Relaxed point defects in Mg2SnGeN4 (Pmn21)

Each is one defect in a periodic cell, named by the atoms that it adds and removes. Nearby atoms may have rearranged, and its site needn't be the most stable one. Unless it was free, the lattice is the bulk crystal's, which may come from another functional.

C in place of one N atom (CGe8Mg16N31Sn8, charge +1), loosely relaxed in r2SCAN:
64
Lattice="6.5318 5.8556 -5.3288 6.5318 -5.8556 -5.3288 -6.5318 5.8556 -5.3288" pbc="T T T"
Mg 4.894 4.891 -13.313
N 3.269 3.716 -12.778
N 4.793 6.869 -12.727
N 6.532 3.921 -12.556
Mg 11.398 0.947 -10.664
Mg 1.62 0.964 -10.657
Mg 4.919 0.961 -10.652
Sn 3.317 3.791 -10.692
Ge 6.536 3.908 -10.683
Mg 1.63 6.97 -10.656
Mg 8.146 0.981 -10.635
Mg 4.896 6.819 -10.637
C 1.516 4.865 -10.311
N -0.037 2.065 -10.081
N 6.531 2.121 -10.084
N 5.01 4.821 -10.083
N -0.027 8.005 -10.085
N 3.271 1.901 -9.9
N 9.781 1.924 -9.882
N 3.285 7.832 -9.893
Mg 1.639 -0.973 -7.986
Mg 4.887 -0.957 -7.97
Mg 8.18 -0.978 -8.015
Ge 3.261 1.935 -8.031
Ge 9.804 1.945 -8.008
Sn -0.01 1.987 -8.009
Sn 6.517 2.03 -8.008
Mg -1.664 4.876 -7.99
Mg 4.896 4.887 -8.004
Ge 3.277 7.823 -8.032
Sn -0.022 7.892 -8.02
Mg 1.645 4.902 -7.712
N 3.269 -2.122 -7.407
N 1.729 1.02 -7.412
N 4.794 1.031 -7.41
N 8.251 1.005 -7.432
N -3.281 3.726 -7.41
N 3.272 3.727 -7.433
N -1.731 6.866 -7.411
N 1.727 6.902 -7.438
N 4.795 6.877 -7.424
N 6.534 -1.94 -7.205
N -0.026 3.896 -7.249
N 6.524 3.924 -7.226
Ge -0.009 3.887 -5.355
Ge 6.525 3.926 -5.356
Sn 3.213 -2.035 -5.333
Ge 6.423 -2.013 -5.314
Mg 4.913 0.945 -5.326
Mg 1.625 0.958 -5.322
Sn 3.296 3.797 -5.334
Sn -3.26 3.866 -5.339
N 1.543 4.825 -4.814
N 1.518 -1.02 -4.741
N 4.929 -1.047 -4.741
N 0.002 2.117 -4.748
N -5.001 4.841 -4.744
N -1.512 4.833 -4.741
N 4.985 4.833 -4.749
N 3.268 1.911 -4.568
Mg 1.631 -0.981 -2.66
Ge 3.269 1.924 -2.697
Sn 0.008 1.999 -2.674
N 1.733 1.01 -2.088

C in place of one N atom (CGe8Mg16N31Sn8, charge +3), loosely relaxed in r2SCAN:
64
Lattice="6.5318 5.8556 -5.3288 6.5318 -5.8556 -5.3288 -6.5318 5.8556 -5.3288" pbc="T T T"
Mg 4.82 4.858 -13.333
N 3.161 3.72 -12.766
N 4.765 6.851 -12.792
N 6.486 3.907 -12.58
Sn 2.542 3.699 -10.79
Ge 6.795 3.769 -10.787
Mg 4.886 7.08 -10.777
Mg 1.558 0.869 -10.657
Mg 4.837 1.023 -10.672
Mg 8.138 0.974 -10.675
Mg 1.617 6.99 -10.719
Mg 11.371 0.959 -10.611
N -0.045 2.079 -10.105
N 6.498 2.115 -10.085
N 5.299 4.92 -10.06
N -0.053 7.943 -10.101
N 9.75 1.939 -9.901
N 3.171 1.97 -9.922
N 3.247 7.823 -9.903
C 4.141 4.986 -9.806
Mg 8.097 -0.956 -8.107
Mg 1.616 -0.971 -8.001
Mg 4.833 -0.961 -8.047
Ge 3.215 1.946 -8.042
Ge 9.756 1.944 -8.037
Sn -0.028 2.002 -8.025
Sn 6.488 2.011 -8.006
Mg -1.674 4.881 -7.983
Sn -0.072 7.84 -8.04
Ge 3.238 7.819 -8.032
Mg 1.631 4.883 -7.628
N 4.751 1.019 -7.468
Mg 4.855 4.9 -7.509
N 1.688 6.888 -7.468
N 3.234 -2.12 -7.427
N 1.693 1.014 -7.44
N 8.224 0.989 -7.431
N -3.29 3.715 -7.429
N 3.234 3.698 -7.377
N -1.778 6.865 -7.411
N 4.755 6.912 -7.382
N 6.474 -1.949 -7.292
N -0.056 3.892 -7.258
N 6.549 3.894 -7.229
Ge 6.363 -2.055 -5.452
Sn 3.309 -2.038 -5.366
Mg 1.605 0.959 -5.359
Mg 4.863 0.96 -5.375
Sn -3.298 3.879 -5.365
Ge -0.056 3.916 -5.379
Ge 6.519 3.868 -5.352
Sn 3.214 3.75 -5.285
N 1.503 4.842 -4.854
N 1.604 -1.034 -4.778
N 0.002 2.138 -4.77
N 4.952 4.799 -4.819
N -1.567 4.864 -4.787
N 5.021 -1.01 -4.75
N -5.043 4.79 -4.73
N 3.236 1.873 -4.548
Mg 1.63 -0.989 -2.68
Ge 3.219 1.903 -2.684
Sn -0.035 1.979 -2.707
N 1.681 0.998 -2.075

C in place of one N atom (CGe8Mg16N31Sn8, charge +2, atomic moments summing to 0.7 μB), loosely relaxed in r2SCAN:
64
Lattice="6.5318 5.8556 -5.3288 6.5318 -5.8556 -5.3288 -6.5318 5.8556 -5.3288" pbc="T T T"
Mg 4.815 4.857 -13.324
N 3.158 3.707 -12.794
N 4.76 6.852 -12.763
N 6.475 3.908 -12.578
Sn 2.65 3.72 -10.778
Ge 6.707 3.819 -10.755
Mg 1.542 0.88 -10.666
Mg 4.834 1.018 -10.673
Mg 8.129 0.983 -10.682
Mg 1.622 6.983 -10.709
Mg 4.892 7.04 -10.729
Mg 11.369 0.951 -10.618
N -0.062 2.069 -10.098
N 6.49 2.116 -10.088
N -0.053 7.941 -10.097
N 3.156 1.929 -9.921
N 9.747 1.927 -9.895
N 5.342 4.99 -9.934
N 3.245 7.845 -9.91
C 4.106 5.015 -9.8
Mg 8.093 -0.965 -8.102
Mg 1.605 -0.977 -7.993
Mg 4.837 -0.973 -8.04
Ge 3.213 1.929 -8.043
Ge 9.757 1.941 -8.031
Sn -0.036 1.997 -8.026
Sn 6.482 2.008 -8.012
Mg -1.67 4.875 -8
Ge 3.24 7.818 -8.039
Sn -0.073 7.851 -8.033
Mg 1.649 4.878 -7.68
Mg 4.86 4.919 -7.646
N 4.751 1.008 -7.461
N 1.688 6.883 -7.477
N 3.228 -2.121 -7.433
N 1.686 1.009 -7.429
N 8.22 0.988 -7.424
N -3.294 3.72 -7.433
N 3.246 3.688 -7.386
N -1.782 6.861 -7.419
N 4.754 6.926 -7.366
N 6.474 -1.947 -7.289
N -0.045 3.896 -7.264
N 6.534 3.89 -7.225
Sn 3.312 -2.049 -5.37
Ge 6.453 -2.037 -5.43
Mg 4.867 0.943 -5.371
Sn -3.301 3.891 -5.368
Ge -0.047 3.92 -5.384
Ge 6.508 3.871 -5.353
Mg 1.598 0.948 -5.35
Sn 3.222 3.756 -5.299
N 1.508 4.847 -4.852
N 1.606 -1.051 -4.791
N 5.035 -1.029 -4.76
N 0.005 2.15 -4.769
N 4.951 4.795 -4.791
N -1.562 4.865 -4.788
N -5.05 4.797 -4.733
N 3.237 1.869 -4.565
Mg 1.615 -0.996 -2.697
Ge 3.211 1.898 -2.701
Sn -0.041 1.992 -2.702
N 1.674 0.989 -2.091

C in place of one N atom (CGe20Mg40N79Sn20, charge -1), relaxed in r2SCAN:
160
Lattice="-13.0637 0 0 -6.5318 -5.8556 10.6576 -6.5318 11.7113 5.3288" pbc="T T T"
Ge -9.805 1.94 2.645
Ge -3.258 1.94 2.646
Sn -13.064 2.022 2.577
Sn -6.531 2.024 2.65
Mg -14.703 -0.951 2.674
Mg -11.424 -0.952 2.675
Mg -8.169 -0.963 2.684
Mg -4.894 -0.963 2.685
Mg -14.691 4.875 2.658
Mg -11.438 4.875 2.658
Mg -8.177 4.882 2.666
Mg -4.888 4.882 2.666
N -9.799 3.736 3.24
N -3.266 3.736 3.24
N -8.267 6.877 3.248
N -4.796 6.877 3.248
N -14.806 1.021 3.28
N -11.32 1.021 3.278
N -8.256 1.028 3.253
N -4.806 1.028 3.253
N -14.795 6.877 3.253
N -11.332 6.876 3.253
N -6.532 3.928 3.428
N -13.064 3.917 3.453
Sn -16.327 -2.011 5.318
Sn -9.801 -2.012 5.318
Ge -6.533 -1.952 5.332
Ge -13.064 -1.943 5.309
Mg -14.684 0.977 5.341
Mg -11.442 0.977 5.341
Mg -8.162 0.977 5.336
Mg -4.902 0.977 5.336
Sn -16.326 3.836 5.312
Sn -9.802 3.837 5.312
Ge -13.064 3.902 5.307
Ge -6.532 3.907 5.299
Mg -17.966 6.823 5.341
Mg -14.685 6.815 5.342
Mg -11.442 6.815 5.343
Mg -8.161 6.823 5.34
Sn -16.322 9.674 5.324
Sn -9.807 9.674 5.323
Ge -13.065 9.754 5.311
Ge -6.533 9.762 5.306
N -14.594 -1.018 5.923
N -11.533 -1.018 5.923
N -8.073 -1.011 5.91
N -4.993 -1.011 5.91
N -13.063 2.123 5.927
N -6.532 2.124 5.904
N -18.063 4.832 5.911
N -14.599 4.831 5.927
N -11.529 4.831 5.928
N -8.065 4.832 5.911
N -13.064 7.971 5.919
N -6.532 7.971 5.904
N -18.049 10.663 5.912
N -14.594 10.685 5.916
N -11.534 10.685 5.917
N -8.08 10.663 5.911
N -16.328 1.942 6.101
N -9.799 1.942 6.101
N -16.322 7.775 6.106
N -9.805 7.776 6.106
Ge -16.322 -3.9 7.964
Ge -9.805 -3.9 7.964
Sn -13.064 -3.824 7.979
Mg -17.951 -0.956 8.002
Mg -14.708 -0.967 8.015
Mg -11.421 -0.967 8.015
Mg -8.178 -0.955 8.003
Ge -16.326 1.964 7.97
Sn -13.063 2.027 7.992
Ge -9.8 1.964 7.97
Sn -6.531 2.032 7.977
Mg -17.955 4.891 7.999
Mg -14.7 4.892 8.012
Mg -11.426 4.893 8.013
Mg -8.171 4.891 7.999
Ge -16.325 7.807 7.98
Ge -9.799 7.807 7.98
Sn -19.594 7.887 7.982
Sn -13.062 7.882 8
Sn -6.532 -3.815 8.065
N -16.331 -2.12 8.574
N -9.797 -2.12 8.574
N -17.86 1.043 8.569
N -14.798 1.03 8.583
N -11.327 1.03 8.583
N -8.266 1.044 8.569
N -16.328 3.747 8.577
N -9.797 3.747 8.577
N -17.864 6.881 8.576
N -14.793 6.882 8.6
N -11.331 6.882 8.6
N -8.26 6.881 8.576
N -16.331 9.594 8.568
N -9.795 9.595 8.568
N -6.533 -1.877 8.735
N -13.064 -1.928 8.76
N -19.595 3.931 8.762
N -13.063 3.925 8.771
N -19.595 9.784 8.763
N -13.063 9.778 8.78
Mg -17.936 -4.906 10.647
Mg -8.192 -4.906 10.647
Ge -19.597 -1.948 10.631
Ge -13.065 -1.946 10.635
Ge -19.596 3.915 10.635
Ge -13.064 3.905 10.64
Mg -14.68 -4.884 10.664
Mg -11.448 -4.885 10.664
Sn -16.357 -2.027 10.658
Sn -9.772 -2.027 10.658
Mg -17.966 0.988 10.656
Mg -14.696 0.965 10.672
Mg -11.431 0.965 10.672
Mg -8.163 0.988 10.656
Sn -16.328 3.842 10.65
Sn -9.8 3.843 10.65
Mg -21.22 6.833 10.665
Mg -17.971 6.832 10.665
Mg -14.681 6.839 10.702
Mg -11.447 6.84 10.703
C -19.595 -3.749 11.161
N -13.064 -3.732 11.231
N -18.05 -0.968 11.229
N -14.602 -1.026 11.236
N -11.527 -1.026 11.236
N -8.08 -0.968 11.228
N -19.596 2.133 11.234
N -13.063 2.117 11.238
N -21.129 4.841 11.243
N -18.063 4.841 11.243
N -14.595 4.834 11.244
N -11.533 4.834 11.244
N -19.595 7.981 11.231
N -13.064 7.988 11.285
N -16.295 -3.928 11.432
N -9.832 -3.928 11.433
N -16.329 1.947 11.428
N -9.8 1.947 11.428
N -22.851 7.802 11.418
N -16.341 7.801 11.418
Ge -22.857 1.95 13.3
Ge -16.334 1.949 13.299
Sn -19.595 2.018 13.31
Sn -13.064 2.02 13.315
Mg -21.235 4.889 13.335
Mg -17.959 4.889 13.334
Mg -14.706 4.884 13.332
Mg -11.424 4.885 13.331
N -22.859 3.733 13.902
N -16.334 3.732 13.902
N -24.368 6.866 13.874
N -21.319 6.88 13.901
N -17.872 6.88 13.9
N -14.823 6.865 13.875
N -19.596 3.917 14.094
N -13.064 3.92 14.089

C in place of one N atom (CGe20Mg40N79Sn20, atomic moments summing to 0.6 μB), relaxed in r2SCAN:
160
Lattice="-13.0637 0 0 -6.5318 -5.8556 10.6576 -6.5318 11.7113 5.3288" pbc="T T T"
Ge -9.812 1.948 2.648
Ge -3.25 1.95 2.648
Mg -14.701 -0.967 2.678
Mg -11.426 -0.968 2.677
Mg -8.172 -0.967 2.675
Mg -4.89 -0.967 2.675
Sn -13.062 2.028 2.695
Sn -6.531 2.029 2.652
Mg -14.695 4.889 2.673
Mg -11.433 4.89 2.672
Mg -8.177 4.885 2.671
Mg -4.888 4.885 2.671
N -8.265 1.03 3.233
N -4.797 1.031 3.233
N -9.804 3.737 3.238
N -3.261 3.737 3.239
N -14.795 6.883 3.25
N -8.267 6.878 3.245
N -4.797 6.878 3.245
N -14.802 1.018 3.28
N -11.323 1.016 3.28
N -11.332 6.884 3.25
N -6.532 3.928 3.427
N -13.064 3.936 3.467
Sn -16.327 -2.019 5.311
Ge -13.064 -1.952 5.309
Sn -9.801 -2.019 5.311
Ge -6.532 -1.943 5.306
Mg -8.163 0.977 5.326
Mg -4.901 0.977 5.327
Sn -16.325 3.837 5.318
Sn -9.803 3.837 5.317
Ge -13.063 3.916 5.327
Ge -6.532 3.907 5.3
Mg -17.966 6.818 5.337
Mg -14.685 6.821 5.34
Mg -11.442 6.822 5.34
Mg -8.162 6.818 5.336
Sn -16.321 9.666 5.319
Sn -9.808 9.667 5.318
Ge -6.533 9.737 5.303
Ge -13.064 9.764 5.307
Mg -14.69 0.969 5.358
Mg -11.436 0.968 5.358
N -14.596 -1.026 5.917
N -11.532 -1.026 5.918
N -8.071 -1.012 5.896
N -4.993 -1.012 5.896
N -13.063 2.125 5.917
N -6.532 2.121 5.895
N -18.062 4.829 5.909
N -14.601 4.837 5.929
N -11.526 4.838 5.929
N -8.066 4.829 5.908
N -13.064 7.98 5.91
N -6.532 7.958 5.905
N -18.057 10.649 5.916
N -8.072 10.65 5.915
N -14.601 10.688 5.911
N -11.528 10.688 5.912
N -16.331 1.94 6.098
N -9.796 1.941 6.098
N -16.325 7.774 6.101
N -9.802 7.774 6.101
Ge -16.328 -3.9 7.962
Ge -9.802 -3.899 7.962
Sn -13.065 -3.832 7.985
Sn -6.533 -3.806 8.006
Mg -14.705 -0.97 8.005
Mg -11.424 -0.97 8.005
Mg -17.95 -0.949 7.982
Mg -8.179 -0.948 7.982
Ge -16.328 1.96 7.969
Sn -13.063 2.024 7.99
Ge -9.797 1.96 7.969
Sn -6.531 2.032 7.973
Mg -17.955 4.889 7.999
Mg -14.703 4.892 8.014
Mg -11.423 4.893 8.014
Mg -8.171 4.889 7.999
Ge -16.326 7.804 7.974
Ge -9.798 7.805 7.974
Sn -19.595 7.878 7.983
Sn -13.063 7.884 7.988
N -16.337 -2.116 8.567
N -9.791 -2.116 8.567
N -17.863 1.037 8.57
N -14.799 1.024 8.576
N -11.327 1.025 8.576
N -8.263 1.037 8.57
N -16.329 3.742 8.573
N -9.796 3.743 8.573
N -17.862 6.879 8.576
N -14.792 6.884 8.588
N -11.332 6.885 8.588
N -8.263 6.879 8.576
N -16.33 9.591 8.565
N -9.795 9.592 8.565
N -6.532 -1.882 8.73
N -13.064 -1.932 8.761
N -19.595 3.929 8.76
N -13.063 3.922 8.763
N -19.595 9.775 8.764
N -13.063 9.783 8.761
Mg -17.949 -4.974 10.615
Mg -8.18 -4.973 10.614
Sn -16.344 -2.018 10.642
Sn -9.785 -2.018 10.642
Ge -19.596 -1.879 10.609
Ge -13.065 -1.95 10.632
Sn -16.33 3.841 10.646
Sn -9.798 3.841 10.647
Ge -19.596 3.914 10.633
Ge -13.064 3.903 10.633
Mg -14.701 -4.883 10.672
Mg -11.428 -4.883 10.672
Mg -17.965 0.997 10.657
Mg -14.694 0.967 10.666
Mg -11.433 0.967 10.666
Mg -8.163 0.997 10.657
Mg -21.222 6.828 10.665
Mg -17.969 6.828 10.664
Mg -14.685 6.834 10.68
Mg -11.443 6.833 10.681
C -19.596 -3.705 11.237
N -13.064 -3.736 11.233
N -18.05 -0.98 11.233
N -14.603 -1.03 11.237
N -11.527 -1.03 11.238
N -8.079 -0.98 11.233
N -19.596 2.131 11.236
N -13.064 2.116 11.232
N -21.129 4.839 11.243
N -18.063 4.839 11.243
N -14.594 4.834 11.236
N -11.534 4.834 11.236
N -19.596 7.974 11.238
N -13.064 7.99 11.251
N -16.375 -3.924 11.423
N -9.754 -3.924 11.423
N -16.326 1.944 11.425
N -9.802 1.944 11.425
N -22.858 7.796 11.421
N -16.334 7.796 11.421
Ge -22.86 1.952 13.296
Sn -19.596 2.028 13.312
Ge -16.331 1.952 13.296
Sn -13.064 2.017 13.308
Mg -21.237 4.89 13.334
Mg -17.957 4.891 13.333
Mg -14.703 4.879 13.319
Mg -11.427 4.879 13.319
N -22.863 3.735 13.899
N -16.331 3.736 13.899
N -24.392 6.875 13.878
N -21.331 6.884 13.91
N -17.861 6.884 13.91
N -14.801 6.875 13.877
N -19.596 3.927 14.092
N -13.065 3.917 14.088

One interstitial H atom (Ge8HMg16N32Sn8, charge +1), loosely relaxed in r2SCAN:
65
Lattice="6.5318 5.8556 -5.3288 6.5318 -5.8556 -5.3288 -6.5318 5.8556 -5.3288" pbc="T T T"
Mg 4.877 4.876 -13.339
N 3.24 3.743 -12.769
N 4.764 6.864 -12.742
N 6.51 3.921 -12.572
Mg 1.689 0.798 -10.789
Mg 11.458 0.948 -10.662
Mg 4.871 0.99 -10.652
Mg 8.161 0.984 -10.654
Sn 3.261 3.855 -10.703
Ge 6.512 3.901 -10.704
Mg 1.618 6.845 -10.669
Mg 4.882 6.81 -10.643
N 6.513 2.121 -10.094
N 4.984 4.826 -10.078
N 1.521 4.852 -10.096
N -0.021 7.959 -10.089
N 0.124 2.2 -10.012
N 3.155 1.947 -9.914
N 9.846 1.939 -9.908
H 1.148 2.365 -9.857
N 3.259 7.773 -9.888
Mg 1.617 -0.973 -7.998
Mg 4.858 -0.954 -8.017
Mg 8.159 -0.952 -8.009
Ge 3.232 1.958 -8.025
Sn 6.509 2.028 -8.022
Ge 9.777 1.957 -8.034
Mg -1.668 4.905 -7.992
Mg 1.623 4.906 -7.998
Mg 4.878 4.89 -7.989
Ge 3.254 7.808 -8.017
Sn -0.014 7.874 -8.011
Sn -0.042 2.023 -7.851
N 3.251 -2.114 -7.436
N 1.708 1.021 -7.406
N 4.769 1.033 -7.442
N 8.246 1.034 -7.434
N -3.278 3.735 -7.43
N 3.24 3.743 -7.438
N -1.758 6.891 -7.413
N 1.724 6.887 -7.412
N 4.808 6.896 -7.406
N 6.507 -1.918 -7.256
N 6.516 3.921 -7.239
N -0.022 3.956 -7.232
Sn 3.239 -2.023 -5.371
Ge 6.498 -1.825 -5.404
Sn -3.265 3.801 -5.353
Sn 3.248 3.848 -5.361
Ge -0.016 3.948 -5.358
Ge 6.515 3.878 -5.369
Mg 1.622 0.967 -5.31
Mg 4.877 0.991 -5.348
N 1.515 -1.032 -4.771
N 4.961 -1.007 -4.76
N -0.021 2.141 -4.795
N -5.006 4.78 -4.755
N -1.564 4.848 -4.763
N 1.523 4.85 -4.758
N 4.996 4.832 -4.765
N 3.252 1.953 -4.583
Mg 1.62 -0.992 -2.699
Sn -0.017 2.038 -2.721
Ge 3.257 1.963 -2.717
N 1.709 1.018 -2.153

One interstitial H atom (Ge8HMg16N32Sn8, charge -1), loosely relaxed in r2SCAN:
65
Lattice="6.5318 5.8556 -5.3288 6.5318 -5.8556 -5.3288 -6.5318 5.8556 -5.3288" pbc="T T T"
Mg 4.967 4.952 -13.367
N 3.3 3.756 -12.776
N 4.699 6.912 -12.676
N 6.531 3.876 -12.546
Mg 1.607 0.972 -10.655
Mg 4.901 0.956 -10.674
Mg 8.161 0.957 -10.675
Mg 11.456 0.971 -10.656
Sn 3.272 3.838 -10.697
Ge 6.531 3.888 -10.69
Mg 1.629 6.836 -10.679
Mg 4.893 6.822 -10.637
N -0.001 2.182 -10.155
N 6.531 2.102 -10.097
N 5.004 4.823 -10.078
N 1.542 4.854 -10.113
N -0.001 7.981 -10.096
N 3.267 1.934 -9.912
N 9.796 1.934 -9.914
N 3.257 7.789 -9.897
H 0 0.121 -8.752
Sn 0.001 1.843 -8.074
Mg 4.874 -0.959 -8.026
Mg 8.189 -0.958 -8.026
Mg 1.564 -0.904 -8.038
Ge 3.289 1.964 -8.029
Sn 6.531 2.032 -8.028
Ge 9.774 1.964 -8.03
Mg -1.621 4.847 -8.02
Mg 1.62 4.847 -8.02
Mg 4.894 4.907 -7.992
Ge 3.252 7.818 -8.03
Sn 0 7.863 -8.018
N -3.28 3.755 -7.461
N 3.28 3.756 -7.461
N 3.231 -2.1 -7.446
N 4.823 1.032 -7.438
N 8.24 1.033 -7.439
N -1.731 6.854 -7.434
N 1.731 6.854 -7.435
N 4.796 6.902 -7.425
N 6.532 -1.891 -7.274
N 1.834 1.056 -7.345
N 0 3.822 -7.283
N 6.531 3.93 -7.252
Sn 3.258 -2.017 -5.368
Ge 6.531 -1.915 -5.396
Sn -3.252 3.813 -5.388
Sn 3.25 3.813 -5.388
Ge 0 3.868 -5.413
Ge 6.532 3.913 -5.377
Mg 1.638 0.966 -5.307
Mg 4.902 0.98 -5.35
N 4.988 -1.002 -4.784
N -4.961 4.811 -4.817
N -1.525 4.813 -4.79
N 1.525 4.814 -4.79
N 4.96 4.81 -4.818
N 1.526 -1.033 -4.748
N 0 2.105 -4.749
N 3.274 1.933 -4.567
Mg 1.637 -0.949 -2.662
Ge 3.28 1.962 -2.7
Sn 0 2.05 -2.675
N 1.735 1.046 -2.095

One interstitial Al atom (AlGe8Mg16N32Sn8, charge +3), loosely relaxed in r2SCAN:
65
Lattice="6.5318 5.8556 -5.3288 6.5318 -5.8556 -5.3288 -6.5318 5.8556 -5.3288" pbc="T T T"
Mg 4.897 4.859 -13.426
N 3.267 3.734 -12.88
N 4.658 6.762 -12.661
N 6.516 3.986 -12.564
Sn 3.446 3.933 -10.867
Mg 1.639 0.901 -10.732
Mg 4.878 1.002 -10.668
Mg 11.491 1.002 -10.667
Ge 6.575 3.935 -10.694
Mg 8.174 1.084 -10.598
Mg 1.634 6.803 -10.62
Mg 4.873 6.826 -10.569
N 6.493 2.151 -10.084
N 5.057 4.86 -10.054
N 0.017 7.978 -10.08
N 1.605 4.719 -10.001
N 9.87 1.957 -9.878
N 0.179 2.216 -9.91
N 3.253 7.797 -9.871
N 3.139 2.078 -9.841
Al 1.683 3.121 -9.012
Mg 8.171 -0.955 -8.101
Mg 1.657 -0.979 -8.017
Mg 4.938 -0.998 -8.049
Sn 6.571 2.048 -8.021
Ge 9.756 1.952 -8.015
Mg -1.613 4.876 -8.004
Mg 4.88 4.889 -7.987
Sn -0.011 7.945 -8.009
Ge 3.29 7.878 -8.011
Ge 3.403 1.822 -7.927
Sn -0.183 1.848 -7.799
N 1.736 1.043 -7.465
N 3.149 3.677 -7.523
Mg 1.654 5.142 -7.535
N 3.311 -2.059 -7.427
N 4.897 0.964 -7.4
N 8.248 0.996 -7.42
N -3.236 3.721 -7.421
N -1.726 6.892 -7.426
N 4.817 6.907 -7.421
N 6.575 -1.95 -7.274
N 0.088 3.842 -7.34
N 1.738 7.072 -7.333
N 6.52 3.925 -7.246
Sn 3.284 -2.003 -5.358
Ge 6.483 -1.897 -5.433
Sn -3.265 3.818 -5.354
Sn 3.292 3.821 -5.361
Ge 0.007 3.914 -5.408
Ge 6.558 3.893 -5.382
Mg 1.65 0.95 -5.339
Mg 4.949 0.969 -5.301
N 1.555 4.882 -4.916
N 1.568 -1.02 -4.755
N 5.016 -1.007 -4.761
N 0.013 2.128 -4.833
N -4.985 4.827 -4.769
N -1.517 4.845 -4.82
N 5.012 4.847 -4.833
N 3.28 1.926 -4.623
Mg 1.654 -0.983 -2.674
Ge 3.275 1.918 -2.749
Sn 0.019 2.003 -2.739
N 1.741 1.02 -2.131

One interstitial Al atom (AlGe8Mg16N32Sn8, charge +1), loosely relaxed in r2SCAN:
65
Lattice="6.5318 5.8556 -5.3288 6.5318 -5.8556 -5.3288 -6.5318 5.8556 -5.3288" pbc="T T T"
Mg 5.028 4.892 -13.537
Ge 3.272 7.785 -13.321
N 3.414 3.739 -13.143
N 4.786 6.797 -12.723
N 6.558 3.928 -12.58
Sn 3.562 4.243 -11.108
Mg 1.695 0.893 -10.731
Mg 4.871 1.019 -10.655
Mg 11.52 1.003 -10.661
Ge 6.626 3.899 -10.699
Mg 8.195 1.017 -10.588
Mg 1.627 6.735 -10.587
Mg 4.943 6.849 -10.598
N 6.538 2.11 -10.094
N 5.229 4.897 -10.071
N 0.013 7.977 -10.097
N 9.882 1.908 -9.864
N 0.256 2.27 -9.947
N 3.27 7.757 -9.874
N 3.197 1.996 -9.842
N 1.077 4.953 -9.639
Al 1.93 3.323 -9.438
Mg 8.212 -0.984 -8.057
Mg 1.667 -1.001 -8.022
Mg 4.917 -0.98 -7.979
Sn 6.578 2.012 -8.027
Mg -1.666 4.87 -7.998
Mg 4.863 4.87 -8.028
Ge 3.299 7.815 -8.008
Sn 0.018 7.887 -8.024
Ge 3.326 1.814 -7.937
Sn -0.034 1.964 -7.845
N 3.09 3.688 -7.566
Mg 1.449 5.064 -7.607
N 3.302 -2.114 -7.447
N 1.737 0.96 -7.379
N 4.873 0.997 -7.392
N 8.277 0.981 -7.404
N -3.277 3.703 -7.394
N -1.711 6.871 -7.429
N 4.839 6.891 -7.398
N 6.515 3.902 -7.276
N 1.762 7.004 -7.309
N 6.577 -1.907 -7.177
N -0.11 3.862 -7.134
Sn 3.217 -2.074 -5.382
Sn 3.251 3.822 -5.351
Ge 6.553 3.876 -5.418
Ge 6.353 -1.8 -5.318
Mg 1.622 0.914 -5.294
Mg 4.929 0.962 -5.316
Sn -3.266 3.799 -5.329
Ge -0.058 3.913 -5.29
N 5.02 4.849 -4.922
N 4.811 -1.006 -4.751
N -5.001 4.815 -4.778
N 1.517 4.859 -4.84
N 1.589 -1.06 -4.736
N 3.267 1.896 -4.68
N 0.026 2.14 -4.709
N -1.575 4.864 -4.714
Ge 3.321 1.919 -2.803
Mg 1.645 -0.992 -2.674
Sn 0.037 2.032 -2.65
N 1.782 1.026 -2.129

One interstitial Al atom (AlGe8Mg16N32Sn8, charge -1), loosely relaxed in r2SCAN:
65
Lattice="6.5318 5.8556 -5.3288 6.5318 -5.8556 -5.3288 -6.5318 5.8556 -5.3288" pbc="T T T"
Mg 4.983 4.896 -13.384
Ge 3.326 7.763 -13.297
N 3.362 3.711 -12.909
N 6.566 3.896 -12.564
N 4.826 6.823 -12.617
Mg 1.699 0.747 -10.938
Sn 3.421 4.368 -10.875
Mg 11.508 0.969 -10.713
Ge 6.601 3.863 -10.685
Mg 8.187 0.971 -10.627
Mg 4.812 1.063 -10.634
Mg 1.654 6.665 -10.593
Mg 4.96 6.83 -10.499
N 6.531 2.071 -10.095
N 0.027 7.918 -10.082
N 5.251 4.844 -9.98
N 9.881 1.871 -9.857
N 3.032 2.081 -9.868
N 3.246 7.769 -9.888
N 1.043 4.719 -9.792
Al 1.357 2.888 -9.686
Mg 4.771 -0.882 -8.05
Mg 1.663 -0.973 -7.968
Mg 8.259 -0.93 -8.017
Sn 6.579 2.008 -8.019
Mg -1.6 4.844 -8
Mg 4.904 4.853 -7.963
Ge 3.273 7.775 -8.029
Sn 0.015 7.852 -8.004
Ge 3.243 1.949 -7.902
Mg 1.522 4.908 -7.759
Sn 0.075 1.986 -7.738
N 4.824 1.076 -7.45
N 4.779 6.847 -7.46
N 3.273 -2.16 -7.432
N 6.488 -1.678 -7.436
N 8.292 1.025 -7.38
N -3.239 3.698 -7.415
N 3.221 3.758 -7.385
N -1.702 6.849 -7.403
N 1.741 6.896 -7.373
N 1.868 0.905 -7.154
N 6.555 3.892 -7.212
N -0.081 3.924 -6.995
N 6.656 -3.677 -5.578
Ge 6.249 -1.754 -5.615
Sn 3.201 -2.105 -5.372
Mg 4.889 0.99 -5.369
Ge 6.555 3.846 -5.352
Sn -3.252 3.785 -5.35
Sn 3.273 3.861 -5.295
Ge -0.044 3.958 -5.177
Mg 1.645 0.934 -5.101
N 4.793 -0.991 -4.797
N 5.057 4.845 -4.79
N 1.573 -1.114 -4.73
N -4.986 4.788 -4.744
N -1.636 4.921 -4.732
N 1.557 4.88 -4.733
N 3.323 1.957 -4.611
N 0.012 2.176 -4.591
Ge 3.342 1.93 -2.755
Mg 1.663 -1.061 -2.706
Sn 0.031 2.084 -2.485
N 1.823 0.934 -2.292
